Relaxed surfaces of MgTi4N5 (Immm)

Miller indices refer to the conventional cell with roughly a = 3.0 Å, b = 4.2 Å, c = 15.1 Å. A slab's termination, or an adsorbate's site, needn't be the most stable one. Unless it was free, the lattice is the bulk crystal's, which may come from another functional.

A (010) slab with H added as an adsorbate (HMg8N40Ti32), relaxed in RPBE with the first 40 atoms held:
81
Lattice="6.0683 0 0 0 15.198 0 0 0 21.1" pbc="T T F"
Mg 0 0 5.987
Mg 3.034 0 5.987
N 1.517 1.654 6.053
N 4.551 1.654 6.053
N 1.517 4.602 6.074
N 4.551 4.602 6.074
N 1.517 7.599 6.069
N 4.551 7.599 6.069
N 1.517 10.596 6.074
N 4.551 10.596 6.074
N 1.517 13.544 6.053
N 4.551 13.544 6.053
Ti 0 3.075 6.229
Ti 3.034 3.075 6.229
Ti 0 12.123 6.229
Ti 3.034 12.123 6.229
Ti 0 6.095 6.271
Ti 3.034 6.095 6.271
Ti 0 9.103 6.271
Ti 3.034 9.103 6.271
N 0 0 8.17
N 3.034 0 8.17
Ti 1.517 1.491 8.198
Ti 4.551 1.491 8.198
N 0 3.032 8.191
N 3.034 3.032 8.191
N 0 6.051 8.228
N 3.034 6.051 8.228
N 0 9.147 8.228
N 3.034 9.147 8.228
N 0 12.166 8.191
N 3.034 12.166 8.191
Ti 1.517 13.707 8.198
Ti 4.551 13.707 8.198
Ti 1.517 4.531 8.306
Ti 4.551 4.531 8.306
Mg 1.517 7.599 8.288
Mg 4.551 7.599 8.288
Ti 1.517 10.667 8.306
Ti 4.551 10.667 8.306
Mg 3.034 0 10.309
Ti 0 3.066 10.291
Ti 3.034 3.066 10.296
Ti 0 6.117 10.286
Ti 0 12.13 10.293
Ti 3.034 12.13 10.292
Mg 0 15.195 10.306
N 1.517 1.546 10.364
N 4.551 1.546 10.364
N 1.512 4.568 10.408
N 4.556 4.568 10.408
Ti 3.034 6.107 10.398
N 1.504 7.586 10.433
N 4.564 7.586 10.433
Ti 0 9.093 10.397
Ti 3.034 9.095 10.392
N 1.517 10.632 10.405
N 4.551 10.632 10.405
N 1.517 13.65 10.367
N 4.551 13.65 10.367
Ti 1.505 1.498 12.324
Ti 4.563 1.498 12.324
Ti 1.52 13.692 12.324
Ti 4.548 13.692 12.324
Ti 1.568 4.469 12.362
Ti 4.5 4.469 12.362
Ti 1.515 10.679 12.365
Ti 4.553 10.679 12.365
N 0 2.994 12.542
N 3.034 3.005 12.514
N 3.034 5.929 12.548
N 0 9.265 12.541
N 0 12.203 12.524
N 3.034 12.204 12.526
N 0 15.196 12.522
N 3.034 15.193 12.53
Mg 1.533 7.628 12.611
Mg 4.535 7.628 12.611
N 3.034 9.251 12.552
N 0 5.997 12.868
H 0 5.934 13.902

A (010) slab with H added as an adsorbate (HMg8N40Ti32), relaxed in RPBE with the first 40 atoms held:
81
Lattice="6.0683 0 0 0 15.198 0 0 0 21.1" pbc="T T F"
Mg 0 0 5.987
Mg 3.034 0 5.987
N 1.517 1.654 6.053
N 4.551 1.654 6.053
N 1.517 4.602 6.074
N 4.551 4.602 6.074
N 1.517 7.599 6.069
N 4.551 7.599 6.069
N 1.517 10.596 6.074
N 4.551 10.596 6.074
N 1.517 13.544 6.053
N 4.551 13.544 6.053
Ti 0 3.075 6.229
Ti 3.034 3.075 6.229
Ti 0 12.123 6.229
Ti 3.034 12.123 6.229
Ti 0 6.095 6.271
Ti 3.034 6.095 6.271
Ti 0 9.103 6.271
Ti 3.034 9.103 6.271
N 0 0 8.17
N 3.034 0 8.17
Ti 1.517 1.491 8.198
Ti 4.551 1.491 8.198
N 0 3.032 8.191
N 3.034 3.032 8.191
N 0 6.051 8.228
N 3.034 6.051 8.228
N 0 9.147 8.228
N 3.034 9.147 8.228
N 0 12.166 8.191
N 3.034 12.166 8.191
Ti 1.517 13.707 8.198
Ti 4.551 13.707 8.198
Ti 1.517 4.531 8.306
Ti 4.551 4.531 8.306
Mg 1.517 7.599 8.288
Mg 4.551 7.599 8.288
Ti 1.517 10.667 8.306
Ti 4.551 10.667 8.306
Mg 0.001 0.005 10.311
Mg 3.033 0.005 10.311
Ti 0.021 3.094 10.305
Ti 3.013 3.094 10.305
Ti 0.001 12.129 10.293
Ti 3.034 12.129 10.293
N 1.517 1.555 10.376
N 4.551 1.554 10.373
N 1.517 4.57 10.417
N 4.551 4.572 10.42
Ti 0.033 6.086 10.433
Ti 3.001 6.086 10.433
N 1.517 7.596 10.438
N 4.551 7.603 10.43
Ti 3.037 9.078 10.41
Ti 6.065 9.078 10.41
N 1.517 10.63 10.407
N 4.551 10.628 10.407
N 1.517 13.653 10.37
N 4.551 13.652 10.37
Ti 1.517 1.508 12.337
Ti 4.551 1.507 12.314
Ti 1.517 13.699 12.327
Ti 4.551 13.697 12.326
Ti 4.551 4.521 12.389
Ti 1.517 10.677 12.368
Ti 4.551 10.676 12.369
N 0.001 0.001 12.524
N 3.033 0.001 12.524
N 3.044 2.993 12.503
N 6.058 2.993 12.503
N 3.049 5.961 12.524
N 6.054 5.961 12.524
N 0.001 9.255 12.541
N 3.034 9.255 12.541
N 0 12.203 12.52
N 3.034 12.203 12.52
Ti 1.517 4.528 12.628
Mg 1.517 7.595 12.642
Mg 4.551 7.597 12.615
H 1.517 4.491 14.403
